Relaxed structures from a DFT study of these cases:
- a 2-atom Mo cluster on bare Si(100), with buckled dimers (p(2×2))
- a single Mo adatom on bare Si(100), with buckled dimers (p(2×2))
- a 3-atom Mo cluster on bare Si(100), with buckled dimers (p(2×2))
- a 4-atom Mo cluster on bare Si(100), with buckled dimers (p(2×2))
- a 5-atom Mo cluster on bare Si(100), with buckled dimers (p(2×2))
- a 6-atom Mo cluster on bare Si(100), with buckled dimers (p(2×2))

They can include metastable forms and reference structures, such as a clean host or a free molecule. Learned potentials proposed many of the starting structures, and made any amorphous part.

A slab (H16MoSi56), relaxed in r2SCAN+rVV10 with the first 32 atoms held:
73
Lattice="10.8715 0 0 0 10.8715 0 0 0 27.7" pbc="T T F"
H 0.814 0.798 2.007
H 6.227 0.815 2
H 1.92 1.904 2.007
H 7.338 1.927 2
H 3.515 3.532 2.007
H 8.969 3.509 2
H 4.622 4.638 2.007
H 10.08 4.621 2
H 6.25 6.233 2.007
H 0.791 6.251 2
H 7.356 7.34 2.007
H 1.903 7.362 2
H 3.533 8.945 2
H 8.951 8.968 2.007
H 4.644 10.056 2
H 10.057 10.074 2.007
Si 0 0 2.928
Si 5.436 0 2.928
Si 2.718 2.718 2.928
Si 8.154 2.718 2.928
Si 0 5.436 2.928
Si 5.436 5.436 2.928
Si 2.718 8.154 2.928
Si 8.154 8.154 2.928
Si 4.077 1.359 4.287
Si 9.513 1.359 4.287
Si 1.359 4.077 4.287
Si 6.795 4.077 4.287
Si 4.077 6.795 4.287
Si 9.513 6.795 4.287
Si 1.359 9.513 4.287
Si 6.795 9.513 4.287
Si 2.699 0.019 5.639
Si 8.163 0.006 5.644
Si 2.712 5.427 5.643
Si 8.17 5.42 5.644
Si 5.396 8.194 5.645
Si 5.478 2.684 5.653
Si 10.825 2.765 5.66
Si 0.034 8.112 5.654
Si 1.329 1.389 6.932
Si 4.094 4.057 6.927
Si 6.782 6.809 6.882
Si 9.533 9.495 6.927
Si 4.035 9.555 7.027
Si 6.885 1.387 7.083
Si 9.49 4.1 7.116
Si 1.331 6.705 7.083
Si 5.468 5.44 8.215
Si 8.15 8.121 8.216
Si 2.725 2.715 8.259
Si 0.004 10.864 8.259
Si 5.441 0.078 8.39
Si 2.641 8.148 8.391
Si 8.189 2.75 8.579
Si 10.84 5.402 8.579
Si 4.176 1.558 9.697
Si 4.226 6.8 9.709
Si 1.161 9.414 9.697
Si 6.788 9.362 9.71
Si 9.719 1.368 9.815
Si 1.349 3.87 9.816
Si 6.643 4.142 9.8
Si 9.449 6.947 9.8
Mo 4.043 9.549 9.842
Si 3.38 4.762 10.526
Si 8.826 10.209 10.526
Si 2.323 0.396 10.588
Si 7.371 6.22 10.677
Si 4.976 3.204 11.219
Si 5.733 7.854 11.214
Si 10.387 8.615 11.219
Si 0.641 2.077 11.277

A slab (H16MoSi56, net moment 2 μB), relaxed in r2SCAN+rVV10 with the first 32 atoms held:
73
Lattice="10.8715 0 0 0 10.8715 0 0 0 27.7" pbc="T T F"
H 0.814 0.798 2.007
H 6.227 0.815 2
H 1.92 1.904 2.007
H 7.338 1.927 2
H 3.515 3.532 2.007
H 8.969 3.509 2
H 4.622 4.638 2.007
H 10.08 4.621 2
H 6.25 6.233 2.007
H 0.791 6.251 2
H 7.356 7.34 2.007
H 1.903 7.362 2
H 3.533 8.945 2
H 8.951 8.968 2.007
H 4.644 10.056 2
H 10.057 10.074 2.007
Si 0 0 2.928
Si 5.436 0 2.928
Si 2.718 2.718 2.928
Si 8.154 2.718 2.928
Si 0 5.436 2.928
Si 5.436 5.436 2.928
Si 2.718 8.154 2.928
Si 8.154 8.154 2.928
Si 4.077 1.359 4.287
Si 9.513 1.359 4.287
Si 1.359 4.077 4.287
Si 6.795 4.077 4.287
Si 4.077 6.795 4.287
Si 9.513 6.795 4.287
Si 1.359 9.513 4.287
Si 6.795 9.513 4.287
Si 8.131 0.029 5.64
Si 5.469 2.692 5.645
Si 10.838 2.745 5.645
Si 2.708 5.447 5.647
Si 8.176 5.407 5.64
Si 0.037 8.12 5.641
Si 5.399 8.188 5.641
Si 2.728 10.861 5.647
Si 1.342 1.368 6.927
Si 4.094 4.069 6.928
Si 6.771 6.781 6.889
Si 9.537 9.527 6.889
Si 6.81 1.367 7.096
Si 9.497 4.07 7.096
Si 1.368 6.779 7.088
Si 4.068 9.529 7.088
Si 8.153 8.154 8.128
Si 2.718 2.718 8.248
Si 10.844 0.017 8.253
Si 5.463 5.421 8.254
Si 5.404 0.046 8.489
Si 8.153 2.719 8.53
Si 0.032 5.391 8.489
Si 2.718 8.155 8.478
Si 9.418 6.854 9.574
Si 6.887 9.453 9.574
Si 4.159 6.739 9.728
Si 1.276 9.571 9.728
Si 9.668 1.358 9.779
Si 4.069 1.519 9.794
Si 1.366 3.917 9.794
Si 6.638 4.08 9.78
Si 2.002 0.754 10.518
Si 3.433 4.682 10.518
Si 7.594 5.87 10.935
Si 8.714 10.438 10.935
Si 5.786 7.782 11.031
Si 10.522 8.526 11.031
Si 0.416 2.301 11.255
Si 5.019 3.135 11.255
Mo 8.154 8.154 11.297

A slab (H16MoSi56), relaxed in PBEsol with the first 32 atoms held:
73
Lattice="10.8715 0 0 0 10.8715 0 0 0 27.7" pbc="T T F"
H 0.814 0.798 2.007
H 6.227 0.815 2
H 1.92 1.904 2.007
H 7.338 1.927 2
H 3.515 3.532 2.007
H 8.969 3.509 2
H 4.622 4.638 2.007
H 10.08 4.621 2
H 6.25 6.233 2.007
H 0.791 6.251 2
H 7.356 7.34 2.007
H 1.903 7.362 2
H 3.533 8.945 2
H 8.951 8.968 2.007
H 4.644 10.056 2
H 10.057 10.074 2.007
Si 0 0 2.928
Si 5.436 0 2.928
Si 2.718 2.718 2.928
Si 8.154 2.718 2.928
Si 0 5.436 2.928
Si 5.436 5.436 2.928
Si 2.718 8.154 2.928
Si 8.154 8.154 2.928
Si 4.077 1.359 4.287
Si 9.513 1.359 4.287
Si 1.359 4.077 4.287
Si 6.795 4.077 4.287
Si 4.077 6.795 4.287
Si 9.513 6.795 4.287
Si 1.359 9.513 4.287
Si 6.795 9.513 4.287
Si 8.14 0.016 5.645
Si 5.464 2.707 5.631
Si 10.843 2.73 5.631
Si 8.168 5.42 5.644
Si 2.709 5.453 5.634
Si 0.013 8.136 5.649
Si 5.423 8.172 5.649
Si 2.727 10.855 5.634
Si 1.342 1.351 6.924
Si 4.093 4.085 6.924
Si 6.797 6.794 6.949
Si 9.509 9.513 6.949
Si 6.816 1.389 7.053
Si 9.491 4.048 7.053
Si 1.375 6.793 7.056
Si 4.061 9.515 7.055
Si 2.717 2.719 8.227
Si 10.85 0.008 8.266
Si 5.456 5.428 8.266
Si 8.153 8.154 8.256
Si 5.344 0.121 8.391
Si 0.09 5.318 8.39
Si 8.153 2.719 8.498
Si 2.719 8.154 8.458
Si 9.575 6.746 9.559
Si 6.741 9.572 9.557
Si 4.133 6.741 9.728
Si 1.307 9.572 9.726
Si 9.671 1.382 9.756
Si 4.081 1.558 9.783
Si 1.355 3.883 9.783
Si 6.635 4.056 9.756
Si 1.988 0.796 10.42
Si 3.449 4.645 10.419
Si 7.49 5.906 10.881
Mo 8.153 8.155 10.881
Si 8.811 10.409 10.888
Si 5.723 7.921 10.955
Si 10.583 8.401 10.953
Si 0.401 2.298 11.28
Si 5.035 3.142 11.282

A slab (H16MoSi56), relaxed in rev-vdW-DF2 with the first 32 atoms held:
73
Lattice="10.8715 0 0 0 10.8715 0 0 0 27.7" pbc="T T F"
H 0.814 0.798 2.007
H 6.227 0.815 2
H 1.92 1.904 2.007
H 7.338 1.927 2
H 3.515 3.532 2.007
H 8.969 3.509 2
H 4.622 4.638 2.007
H 10.08 4.621 2
H 6.25 6.233 2.007
H 0.791 6.251 2
H 7.356 7.34 2.007
H 1.903 7.362 2
H 3.533 8.945 2
H 8.951 8.968 2.007
H 4.644 10.056 2
H 10.057 10.074 2.007
Si 0 0 2.928
Si 5.436 0 2.928
Si 2.718 2.718 2.928
Si 8.154 2.718 2.928
Si 0 5.436 2.928
Si 5.436 5.436 2.928
Si 2.718 8.154 2.928
Si 8.154 8.154 2.928
Si 4.077 1.359 4.287
Si 9.513 1.359 4.287
Si 1.359 4.077 4.287
Si 6.795 4.077 4.287
Si 4.077 6.795 4.287
Si 9.513 6.795 4.287
Si 1.359 9.513 4.287
Si 6.795 9.513 4.287
Si 5.46 2.709 5.643
Si 10.847 2.727 5.644
Si 2.712 5.45 5.648
Si 2.724 10.858 5.648
Si 8.14 0.013 5.659
Si 8.167 5.424 5.659
Si 0.011 8.134 5.663
Si 5.425 8.174 5.663
Si 1.341 1.352 6.954
Si 4.094 4.084 6.954
Si 6.801 6.8 6.979
Si 9.506 9.507 6.98
Si 6.815 1.392 7.072
Si 9.492 4.045 7.072
Si 1.378 6.793 7.077
Si 4.058 9.516 7.077
Si 10.844 0.006 8.301
Si 2.717 2.719 8.27
Si 5.462 5.43 8.301
Si 8.152 8.154 8.317
Si 5.349 0.121 8.423
Si 0.086 5.318 8.423
Si 8.154 2.718 8.53
Si 2.718 8.154 8.493
Si 9.606 6.758 9.632
Si 6.709 9.558 9.63
Si 9.645 1.357 9.803
Si 4.082 1.551 9.833
Si 1.354 3.889 9.832
Si 6.662 4.079 9.802
Si 4.135 6.74 9.772
Si 1.304 9.572 9.771
Si 2.007 0.774 10.533
Si 3.43 4.667 10.532
Si 7.567 5.87 11.022
Mo 8.152 8.153 10.974
Si 8.735 10.441 11.027
Si 5.683 7.957 11.058
Si 10.62 8.365 11.055
Si 0.38 2.299 11.333
Si 5.055 3.14 11.334

A slab (H16Mo2Si56), relaxed in r2SCAN+rVV10 with the first 32 atoms held:
74
Lattice="10.8715 0 0 0 10.8715 0 0 0 27.7" pbc="T T F"
H 0.814 0.798 2.007
H 6.227 0.815 2
H 1.92 1.904 2.007
H 7.338 1.927 2
H 3.515 3.532 2.007
H 8.969 3.509 2
H 4.622 4.638 2.007
H 10.08 4.621 2
H 6.25 6.233 2.007
H 0.791 6.251 2
H 7.356 7.34 2.007
H 1.903 7.362 2
H 3.533 8.945 2
H 8.951 8.968 2.007
H 4.644 10.056 2
H 10.057 10.074 2.007
Si 0 0 2.928
Si 5.436 0 2.928
Si 2.718 2.718 2.928
Si 8.154 2.718 2.928
Si 0 5.436 2.928
Si 5.436 5.436 2.928
Si 2.718 8.154 2.928
Si 8.154 8.154 2.928
Si 4.077 1.359 4.287
Si 9.513 1.359 4.287
Si 1.359 4.077 4.287
Si 6.795 4.077 4.287
Si 4.077 6.795 4.287
Si 9.513 6.795 4.287
Si 1.359 9.513 4.287
Si 6.795 9.513 4.287
Si 8.135 0.019 5.644
Si 5.482 2.671 5.643
Si 2.72 5.434 5.638
Si 0.029 8.126 5.629
Si 2.722 0.008 5.655
Si 10.844 2.731 5.652
Si 8.146 5.432 5.655
Si 5.423 8.182 5.652
Si 4.105 4.05 6.901
Si 9.523 9.503 6.888
Si 1.352 1.38 6.967
Si 1.372 6.782 7.042
Si 6.774 6.802 6.967
Si 6.81 1.344 7.104
Si 9.425 4.015 7.066
Si 4.139 9.601 7.066
Si 8.162 8.197 8.24
Si 10.829 10.864 8.24
Si 2.73 2.759 8.265
Si 5.396 5.424 8.265
Si 10.813 5.352 8.4
Si 2.802 8.213 8.399
Si 5.465 0.039 8.563
Si 8.115 2.69 8.563
Si 9.477 6.912 9.744
Si 1.242 9.548 9.743
Si 9.623 1.287 9.785
Si 4.103 1.578 9.809
Si 1.436 4.011 9.775
Si 6.576 4.051 9.809
Si 4.143 6.718 9.775
Si 6.868 9.403 9.785
Mo 1.366 6.788 10.025
Si 2.057 0.747 10.509
Si 7.407 6.097 10.509
Si 8.738 10.288 10.924
Si 0.448 2.303 11.122
Si 5.851 7.706 11.122
Si 3.087 5.067 11.246
Si 4.875 3.279 11.312
Si 10.467 8.559 11.272
Mo 1.347 6.807 12.188

A slab (H16Mo2Si56), relaxed in r2SCAN+rVV10 with the first 32 atoms held:
74
Lattice="10.8715 0 0 0 10.8715 0 0 0 27.7" pbc="T T F"
H 0.814 0.798 2.007
H 6.227 0.815 2
H 1.92 1.904 2.007
H 7.338 1.927 2
H 3.515 3.532 2.007
H 8.969 3.509 2
H 4.622 4.638 2.007
H 10.08 4.621 2
H 6.25 6.233 2.007
H 0.791 6.251 2
H 7.356 7.34 2.007
H 1.903 7.362 2
H 3.533 8.945 2
H 8.951 8.968 2.007
H 4.644 10.056 2
H 10.057 10.074 2.007
Si 0 0 2.928
Si 5.436 0 2.928
Si 2.718 2.718 2.928
Si 8.154 2.718 2.928
Si 0 5.436 2.928
Si 5.436 5.436 2.928
Si 2.718 8.154 2.928
Si 8.154 8.154 2.928
Si 4.077 1.359 4.287
Si 9.513 1.359 4.287
Si 1.359 4.077 4.287
Si 6.795 4.077 4.287
Si 4.077 6.795 4.287
Si 9.513 6.795 4.287
Si 1.359 9.513 4.287
Si 6.795 9.513 4.287
Si 8.131 0.011 5.636
Si 5.451 2.691 5.636
Si 10.857 2.745 5.636
Si 8.177 5.425 5.636
Si 2.695 5.466 5.652
Si 0.035 8.127 5.651
Si 5.402 8.181 5.651
Si 2.741 10.841 5.652
Si 1.365 1.366 6.918
Si 4.072 4.07 6.918
Si 6.798 6.804 6.918
Si 9.509 9.504 6.918
Si 6.751 1.312 7.056
Si 9.556 4.124 7.056
Si 1.381 6.813 7.114
Si 4.056 9.495 7.114
Si 2.718 2.718 8.244
Si 5.418 5.454 8.223
Si 8.154 8.154 8.244
Si 0.018 10.854 8.223
Si 8.154 2.718 8.341
Si 0.035 5.471 8.525
Si 5.401 10.837 8.525
Si 2.718 8.154 8.578
Si 9.563 1.309 9.625
Si 6.745 4.127 9.625
Si 3.981 1.448 9.761
Si 1.455 3.988 9.761
Si 4.189 6.683 9.818
Si 9.424 6.891 9.761
Si 6.883 9.417 9.761
Si 1.247 9.624 9.818
Si 2.069 0.654 10.931
Si 3.367 4.782 10.931
Si 6.09 7.505 10.931
Si 10.217 8.803 10.931
Mo 7.373 1.937 11.029
Mo 8.935 3.499 11.029
Si 0.352 2.348 11.076
Si 5.084 3.088 11.076
Si 7.784 5.787 11.077
Si 8.524 10.52 11.077

A slab (H16Mo2Si56, net moment 2 μB), relaxed in r2SCAN+rVV10 with the first 32 atoms held:
74
Lattice="10.8715 0 0 0 10.8715 0 0 0 27.7" pbc="T T F"
H 0.814 0.798 2.007
H 6.227 0.815 2
H 1.92 1.904 2.007
H 7.338 1.927 2
H 3.515 3.532 2.007
H 8.969 3.509 2
H 4.622 4.638 2.007
H 10.08 4.621 2
H 6.25 6.233 2.007
H 0.791 6.251 2
H 7.356 7.34 2.007
H 1.903 7.362 2
H 3.533 8.945 2
H 8.951 8.968 2.007
H 4.644 10.056 2
H 10.057 10.074 2.007
Si 0 0 2.928
Si 5.436 0 2.928
Si 2.718 2.718 2.928
Si 8.154 2.718 2.928
Si 0 5.436 2.928
Si 5.436 5.436 2.928
Si 2.718 8.154 2.928
Si 8.154 8.154 2.928
Si 4.077 1.359 4.287
Si 9.513 1.359 4.287
Si 1.359 4.077 4.287
Si 6.795 4.077 4.287
Si 4.077 6.795 4.287
Si 9.513 6.795 4.287
Si 1.359 9.513 4.287
Si 6.795 9.513 4.287
Si 8.132 0.023 5.639
Si 5.483 2.671 5.641
Si 2.721 5.433 5.635
Si 0.029 8.126 5.629
Si 2.721 0.009 5.65
Si 10.846 2.733 5.652
Si 8.145 5.433 5.65
Si 5.421 8.18 5.651
Si 4.106 4.048 6.902
Si 9.519 9.507 6.884
Si 1.354 1.378 6.967
Si 1.375 6.78 7.041
Si 6.776 6.8 6.967
Si 6.811 1.344 7.11
Si 9.423 4.018 7.065
Si 4.136 9.603 7.065
Si 8.159 8.2 8.234
Si 10.826 10.867 8.234
Si 2.735 2.752 8.264
Si 5.402 5.419 8.264
Si 10.815 5.35 8.4
Si 2.804 8.211 8.4
Si 5.464 0.036 8.567
Si 8.118 2.69 8.567
Si 9.481 6.921 9.734
Si 1.233 9.545 9.734
Si 9.627 1.281 9.789
Si 4.101 1.575 9.816
Si 1.432 3.997 9.763
Si 6.579 4.053 9.816
Si 4.157 6.722 9.763
Si 6.873 9.399 9.789
Mo 1.382 6.772 10.02
Si 2.051 0.744 10.503
Si 7.41 6.103 10.503
Si 8.759 10.266 10.925
Si 0.45 2.296 11.121
Si 5.858 7.704 11.121
Si 3.098 5.057 11.237
Si 4.881 3.273 11.32
Si 10.485 8.541 11.27
Mo 1.367 6.788 12.182

A slab (H16Mo2Si56), relaxed in r2SCAN+rVV10 with the first 32 atoms held:
74
Lattice="10.8715 0 0 0 10.8715 0 0 0 27.7" pbc="T T F"
H 0.814 0.798 2.007
H 6.227 0.815 2
H 1.92 1.904 2.007
H 7.338 1.927 2
H 3.515 3.532 2.007
H 8.969 3.509 2
H 4.622 4.638 2.007
H 10.08 4.621 2
H 6.25 6.233 2.007
H 0.791 6.251 2
H 7.356 7.34 2.007
H 1.903 7.362 2
H 3.533 8.945 2
H 8.951 8.968 2.007
H 4.644 10.056 2
H 10.057 10.074 2.007
Si 0 0 2.928
Si 5.436 0 2.928
Si 2.718 2.718 2.928
Si 8.154 2.718 2.928
Si 0 5.436 2.928
Si 5.436 5.436 2.928
Si 2.718 8.154 2.928
Si 8.154 8.154 2.928
Si 4.077 1.359 4.287
Si 9.513 1.359 4.287
Si 1.359 4.077 4.287
Si 6.795 4.077 4.287
Si 4.077 6.795 4.287
Si 9.513 6.795 4.287
Si 1.359 9.513 4.287
Si 6.795 9.513 4.287
Si 2.705 0.013 5.643
Si 5.458 2.717 5.644
Si 10.867 2.723 5.644
Si 2.726 5.443 5.646
Si 8.184 5.406 5.643
Si 0.001 8.132 5.644
Si 5.407 8.183 5.641
Si 8.147 10.864 5.646
Si 6.797 6.793 6.907
Si 1.349 1.369 6.999
Si 6.809 1.364 7.034
Si 4.103 4.088 6.977
Si 1.355 6.781 7.034
Si 4.043 9.547 7.036
Si 9.502 9.486 6.977
Si 9.538 4.052 7.062
Si 2.731 2.764 8.306
Si 5.487 5.482 8.266
Si 8.107 8.103 8.266
Si 10.826 10.859 8.306
Si 5.35 0.098 8.399
Si 8.242 2.626 8.441
Si 0.092 5.348 8.441
Si 2.621 8.24 8.398
Si 6.759 3.957 9.62
Si 3.952 6.771 9.575
Si 9.633 6.831 9.62
Si 6.819 9.638 9.575
Si 9.59 1.243 9.845
Si 4.076 1.53 9.806
Si 1.475 4 9.845
Si 1.189 9.514 9.806
Si 1.999 0.72 10.558
Mo 5.713 5.753 10.89
Mo 7.837 7.877 10.89
Si 5.389 8.201 11.045
Si 5.038 3.258 11.12
Si 3.255 5.045 11.055
Si 8.167 5.423 11.072
Si 10.332 8.552 11.12
Si 8.545 10.335 11.055
Si 0.426 2.292 11.156

A slab (H16Mo2Si56), relaxed in PBEsol with the first 32 atoms held:
74
Lattice="10.8715 0 0 0 10.8715 0 0 0 27.7" pbc="T T F"
H 0.814 0.798 2.007
H 6.227 0.815 2
H 1.92 1.904 2.007
H 7.338 1.927 2
H 3.515 3.532 2.007
H 8.969 3.509 2
H 4.622 4.638 2.007
H 10.08 4.621 2
H 6.25 6.233 2.007
H 0.791 6.251 2
H 7.356 7.34 2.007
H 1.903 7.362 2
H 3.533 8.945 2
H 8.951 8.968 2.007
H 4.644 10.056 2
H 10.057 10.074 2.007
Si 0 0 2.928
Si 5.436 0 2.928
Si 2.718 2.718 2.928
Si 8.154 2.718 2.928
Si 0 5.436 2.928
Si 5.436 5.436 2.928
Si 2.718 8.154 2.928
Si 8.154 8.154 2.928
Si 4.077 1.359 4.287
Si 9.513 1.359 4.287
Si 1.359 4.077 4.287
Si 6.795 4.077 4.287
Si 4.077 6.795 4.287
Si 9.513 6.795 4.287
Si 1.359 9.513 4.287
Si 6.795 9.513 4.287
Si 8.138 0.011 5.635
Si 5.453 2.696 5.635
Si 10.855 2.74 5.635
Si 8.169 5.426 5.635
Si 2.686 5.473 5.643
Si 0.042 8.117 5.643
Si 5.394 8.191 5.643
Si 2.75 10.835 5.644
Si 1.374 1.359 6.901
Si 4.062 4.077 6.901
Si 6.791 6.816 6.902
Si 9.517 9.492 6.902
Si 6.745 1.303 7.052
Si 9.562 4.133 7.052
Si 1.382 6.814 7.116
Si 4.054 9.494 7.116
Si 2.718 2.718 8.225
Si 5.38 5.492 8.197
Si 8.154 8.154 8.229
Si 0.056 10.816 8.197
Si 8.154 2.718 8.343
Si 0.03 5.469 8.524
Si 5.406 10.839 8.524
Si 2.718 8.154 8.59
Si 9.618 1.259 9.595
Si 6.689 4.177 9.595
Si 3.988 1.456 9.741
Si 1.448 3.98 9.74
Si 9.415 6.884 9.745
Si 6.893 9.424 9.745
Si 4.189 6.697 9.83
Si 1.247 9.611 9.83
Mo 7.379 1.941 10.797
Mo 8.928 3.495 10.796
Si 2.051 0.686 10.888
Si 3.385 4.75 10.888
Si 6.12 7.5 10.919
Si 10.187 8.808 10.919
Si 7.77 5.769 11.047
Si 8.538 10.539 11.047
Si 0.335 2.341 11.053
Si 5.101 3.095 11.053

A slab (H16Mo2Si56), relaxed in rev-vdW-DF2 with the first 32 atoms held:
74
Lattice="10.8715 0 0 0 10.8715 0 0 0 27.7" pbc="T T F"
H 0.814 0.798 2.007
H 6.227 0.815 2
H 1.92 1.904 2.007
H 7.338 1.927 2
H 3.515 3.532 2.007
H 8.969 3.509 2
H 4.622 4.638 2.007
H 10.08 4.621 2
H 6.25 6.233 2.007
H 0.791 6.251 2
H 7.356 7.34 2.007
H 1.903 7.362 2
H 3.533 8.945 2
H 8.951 8.968 2.007
H 4.644 10.056 2
H 10.057 10.074 2.007
Si 0 0 2.928
Si 5.436 0 2.928
Si 2.718 2.718 2.928
Si 8.154 2.718 2.928
Si 0 5.436 2.928
Si 5.436 5.436 2.928
Si 2.718 8.154 2.928
Si 8.154 8.154 2.928
Si 4.077 1.359 4.287
Si 9.513 1.359 4.287
Si 1.359 4.077 4.287
Si 6.795 4.077 4.287
Si 4.077 6.795 4.287
Si 9.513 6.795 4.287
Si 1.359 9.513 4.287
Si 6.795 9.513 4.287
Si 8.135 0.013 5.649
Si 5.453 2.695 5.649
Si 10.855 2.741 5.649
Si 8.173 5.423 5.649
Si 2.69 5.469 5.658
Si 0.038 8.122 5.658
Si 5.399 8.186 5.657
Si 2.746 10.839 5.658
Si 1.371 1.362 6.932
Si 4.065 4.074 6.932
Si 6.794 6.811 6.931
Si 9.514 9.497 6.932
Si 6.752 1.313 7.081
Si 9.556 4.123 7.081
Si 1.379 6.812 7.134
Si 4.057 9.496 7.134
Si 5.393 5.48 8.24
Si 0.044 10.828 8.24
Si 2.718 2.718 8.266
Si 8.154 8.154 8.267
Si 8.154 2.718 8.402
Si 0.03 5.466 8.554
Si 2.718 8.154 8.612
Si 5.406 10.842 8.554
Si 9.603 1.27 9.663
Si 6.705 4.167 9.663
Si 3.983 1.448 9.792
Si 1.453 3.988 9.792
Si 9.424 6.888 9.792
Si 6.884 9.42 9.792
Si 4.181 6.691 9.869
Si 1.256 9.616 9.869
Si 2.087 0.649 11.004
Mo 7.375 1.939 10.957
Mo 8.933 3.497 10.957
Si 3.349 4.787 11.005
Si 6.085 7.523 11.004
Si 10.223 8.785 11.004
Si 0.353 2.341 11.119
Si 5.083 3.095 11.119
Si 7.777 5.788 11.119
Si 8.531 10.52 11.119

A slab (H16Mo2Si56, net moment 2 μB), relaxed in PBEsol with the first 32 atoms held:
74
Lattice="10.8715 0 0 0 10.8715 0 0 0 27.7" pbc="T T F"
H 0.814 0.798 2.007
H 6.227 0.815 2
H 1.92 1.904 2.007
H 7.338 1.927 2
H 3.515 3.532 2.007
H 8.969 3.509 2
H 4.622 4.638 2.007
H 10.08 4.621 2
H 6.25 6.233 2.007
H 0.791 6.251 2
H 7.356 7.34 2.007
H 1.903 7.362 2
H 3.533 8.945 2
H 8.951 8.968 2.007
H 4.644 10.056 2
H 10.057 10.074 2.007
Si 0 0 2.928
Si 5.436 0 2.928
Si 2.718 2.718 2.928
Si 8.154 2.718 2.928
Si 0 5.436 2.928
Si 5.436 5.436 2.928
Si 2.718 8.154 2.928
Si 8.154 8.154 2.928
Si 4.077 1.359 4.287
Si 9.513 1.359 4.287
Si 1.359 4.077 4.287
Si 6.795 4.077 4.287
Si 4.077 6.795 4.287
Si 9.513 6.795 4.287
Si 1.359 9.513 4.287
Si 6.795 9.513 4.287
Si 2.718 0.012 5.647
Si 8.133 0.021 5.632
Si 5.488 2.666 5.636
Si 2.723 5.431 5.629
Si 8.142 5.436 5.647
Si 0.031 8.123 5.627
Si 10.847 2.73 5.651
Si 5.424 8.179 5.65
Si 4.108 4.046 6.89
Si 9.519 9.507 6.879
Si 1.354 1.379 6.972
Si 1.378 6.776 7.031
Si 6.776 6.8 6.972
Si 6.815 1.339 7.098
Si 9.412 4.012 7.052
Si 4.142 9.614 7.052
Si 8.168 8.198 8.234
Si 10.828 10.857 8.234
Si 2.74 2.755 8.257
Si 5.399 5.415 8.257
Si 10.816 5.339 8.372
Si 2.816 8.21 8.372
Si 5.47 0.043 8.555
Si 8.111 2.684 8.555
Si 1.423 4.001 9.742
Si 4.153 6.731 9.742
Si 9.508 6.916 9.722
Si 1.238 9.518 9.722
Si 9.638 1.3 9.774
Si 4.122 1.591 9.802
Si 6.563 4.032 9.802
Si 6.854 9.388 9.774
Mo 1.389 6.765 9.97
Si 2.052 0.752 10.413
Si 7.402 6.102 10.413
Si 8.807 10.218 10.814
Si 0.464 2.297 11.118
Si 5.857 7.69 11.118
Si 3.087 5.067 11.213
Si 4.86 3.294 11.323
Si 10.504 8.522 11.268
Mo 1.371 6.783 12.111

A slab (H16Mo2Si56, net moment 2 μB), relaxed in rev-vdW-DF2 with the first 32 atoms held:
74
Lattice="10.8715 0 0 0 10.8715 0 0 0 27.7" pbc="T T F"
H 0.814 0.798 2.007
H 6.227 0.815 2
H 1.92 1.904 2.007
H 7.338 1.927 2
H 3.515 3.532 2.007
H 8.969 3.509 2
H 4.622 4.638 2.007
H 10.08 4.621 2
H 6.25 6.233 2.007
H 0.791 6.251 2
H 7.356 7.34 2.007
H 1.903 7.362 2
H 3.533 8.945 2
H 8.951 8.968 2.007
H 4.644 10.056 2
H 10.057 10.074 2.007
Si 0 0 2.928
Si 5.436 0 2.928
Si 2.718 2.718 2.928
Si 8.154 2.718 2.928
Si 0 5.436 2.928
Si 5.436 5.436 2.928
Si 2.718 8.154 2.928
Si 8.154 8.154 2.928
Si 4.077 1.359 4.287
Si 9.513 1.359 4.287
Si 1.359 4.077 4.287
Si 6.795 4.077 4.287
Si 4.077 6.795 4.287
Si 9.513 6.795 4.287
Si 1.359 9.513 4.287
Si 6.795 9.513 4.287
Si 8.133 0.021 5.648
Si 2.721 5.433 5.644
Si 0.029 8.125 5.64
Si 2.719 0.011 5.659
Si 5.484 2.67 5.651
Si 10.848 2.731 5.663
Si 8.143 5.435 5.659
Si 5.424 8.177 5.663
Si 4.106 4.048 6.919
Si 9.519 9.507 6.907
Si 1.355 1.377 6.994
Si 6.777 6.799 6.994
Si 6.812 1.342 7.125
Si 9.421 4.019 7.077
Si 1.375 6.779 7.061
Si 4.135 9.604 7.077
Si 2.736 2.757 8.296
Si 5.397 5.418 8.296
Si 8.165 8.198 8.271
Si 10.827 10.861 8.271
Si 10.817 5.35 8.422
Si 2.804 8.209 8.422
Si 5.462 0.035 8.586
Si 8.12 2.692 8.586
Si 9.629 1.293 9.824
Si 1.424 3.999 9.802
Si 4.155 6.73 9.802
Si 9.496 6.923 9.783
Si 6.861 9.397 9.824
Si 1.231 9.53 9.783
Si 4.11 1.576 9.851
Si 6.578 4.044 9.851
Mo 1.393 6.761 10.086
Si 2.048 0.746 10.538
Si 7.408 6.106 10.538
Si 8.749 10.277 10.969
Si 0.437 2.313 11.204
Si 5.841 7.717 11.204
Si 3.102 5.052 11.303
Si 10.481 8.544 11.347
Si 4.904 3.25 11.401
Mo 1.368 6.786 12.223
